Relaxed surfaces of B2AsP (Pmc21)

Miller indices refer to the conventional cell with roughly a = 3.3 Å, b = 5.7 Å, c = 5.4 Å. A slab's termination, or an adsorbate's site, needn't be the most stable one. Unless it was free, the lattice is the bulk crystal's, which may come from another functional.

A (010) slab (6 As, 12 B and 6 P atoms), relaxed in r2SCAN+rVV10:
24
Lattice="3.2696 0 0 0 5.4266 0 0 0 28.9653" pbc="T T F"
As 0 3.395 6.86
B 0 5.291 7.33
P 1.635 0.727 7.855
B 1.635 2.701 7.895
P 1.635 3.407 9.726
B 1.635 5.38 9.718
B 0 2.781 10.643
As 0 0.704 10.688
As 0 3.411 12.61
B 0 0.057 12.653
P 1.635 0.697 13.556
B 1.635 2.68 13.596
P 1.635 3.411 15.41
B 1.635 5.393 15.369
B 0 2.77 16.313
As 0 0.697 16.355
B 0 0.068 18.323
As 0 3.417 18.277
P 1.635 0.693 19.239
B 1.635 2.667 19.248
P 1.635 3.44 21.111
B 1.635 5.415 21.071
B 0 2.578 21.636
As 0 0.682 22.105

A (110) slab (8 As, 16 B and 8 P atoms), relaxed in r2SCAN+rVV10:
32
Lattice="5.4266 0 0 0 6.5442 0 0 0 23.3783" pbc="T T F"
As 0.695 3.268 6.825
P 0.721 0.001 7.037
B 2.524 0.053 7.313
B 2.57 3.211 7.327
B 5.407 1.61 7.838
P 3.439 1.617 7.884
B 0.088 4.927 7.918
As 3.454 4.918 7.854
As 0.695 1.639 9.783
B 2.762 1.586 9.797
P 0.701 4.912 9.807
B 2.674 4.957 9.83
P 3.418 6.526 10.723
B 5.397 6.496 10.7
B 0.068 3.326 10.787
As 3.42 3.29 10.759
As 0.707 6.532 12.62
B 2.782 6.495 12.591
P 0.704 3.295 12.655
B 2.684 3.325 12.679
B 5.388 4.864 13.548
As 3.408 1.638 13.596
B 0.048 1.691 13.581
P 3.415 4.91 13.571
P 0.726 1.66 15.494
B 2.693 1.668 15.54
As 0.74 4.904 15.524
B 2.801 4.895 15.46
B 5.283 0.066 16.052
B 5.238 3.224 16.065
P 3.434 3.276 16.342
As 3.408 0.009 16.554

A (120) slab (10 As, 20 B and 10 P atoms), relaxed in r2SCAN+rVV10:
40
Lattice="5.4266 0 0 0 8.6544 0 0 0 23.8456" pbc="T T F"
P 0.736 0.594 6.94
As 3.428 7.345 7.154
B 2.555 0.483 7.32
B 5.332 7.687 7.616
As 0.707 3.754 7.868
P 3.448 1.832 8.321
B 5.408 1.85 8.268
B 2.587 3.527 8.331
P 0.716 6.775 9.087
B 2.681 6.842 9.064
As 3.434 4.971 9.421
B 0.073 4.962 9.452
As 0.696 1.245 10.114
B 2.764 1.182 10.117
B 5.393 8.014 10.445
P 3.415 8.012 10.463
P 0.706 4.332 11.218
B 2.683 4.37 11.266
B 0.07 2.51 11.619
As 3.422 2.486 11.583
B 2.784 7.387 12.227
As 0.709 7.411 12.262
B 5.396 5.527 12.58
P 3.419 5.565 12.627
P 0.702 1.885 13.383
B 2.679 1.884 13.401
B 0.051 0.061 13.729
As 3.41 8.652 13.732
As 0.72 4.926 14.424
B 2.787 4.935 14.394
P 3.43 3.122 14.759
B 5.394 3.055 14.782
B 5.3 6.37 15.515
P 0.735 8.065 15.525
B 2.695 8.047 15.578
As 3.421 6.143 15.977
B 2.619 2.21 16.23
B 5.268 0.76 16.526
As 0.714 2.553 16.691
P 3.449 0.649 16.906

A (130) slab (14 As, 28 B and 14 P atoms), relaxed in r2SCAN+rVV10:
56
Lattice="5.4266 0 0 0 11.3292 0 0 0 25.3048" pbc="T T F"
As 3.423 10.336 6.789
P 0.735 0.919 6.928
B 2.555 0.736 7.286
B 5.322 10.592 7.3
As 0.709 3.849 8.442
P 3.448 1.873 8.524
B 5.408 1.903 8.471
As 3.41 7.514 8.489
P 0.737 9.415 8.551
B 2.702 9.456 8.563
B 2.588 3.536 8.858
B 5.311 7.744 8.926
B 2.767 0.892 10.167
As 0.699 0.961 10.167
B 0.071 4.74 10.222
As 3.432 4.745 10.207
P 0.714 6.596 10.217
B 2.687 6.647 10.223
P 3.415 10.361 10.158
B 5.389 10.375 10.152
As 3.423 1.901 11.848
P 0.707 3.784 11.838
P 3.415 7.54 11.808
B 5.392 7.536 11.793
As 0.708 9.443 11.822
B 2.782 9.409 11.774
B 0.071 1.914 11.885
B 2.684 3.809 11.901
B 5.397 4.695 13.404
B 2.784 6.59 13.42
P 0.702 0.964 13.496
B 2.679 0.968 13.512
P 3.42 4.72 13.467
As 0.709 6.603 13.457
B 0.068 10.424 13.531
As 3.421 10.39 13.483
P 3.428 1.908 15.088
B 5.4 1.858 15.082
As 0.719 3.759 15.098
B 2.784 3.764 15.083
As 3.412 7.543 15.138
B 0.053 7.612 15.138
P 0.701 9.472 15.147
B 2.676 9.458 15.153
B 2.598 0.76 16.379
B 5.301 4.968 16.447
B 5.415 10.377 16.741
As 0.697 0.99 16.816
P 0.734 6.631 16.781
B 2.694 6.601 16.834
P 3.451 10.418 16.754
As 3.422 4.655 16.863
B 5.268 7.768 18.019
B 2.609 9.242 18.005
P 3.448 7.585 18.377
As 0.71 9.497 18.516
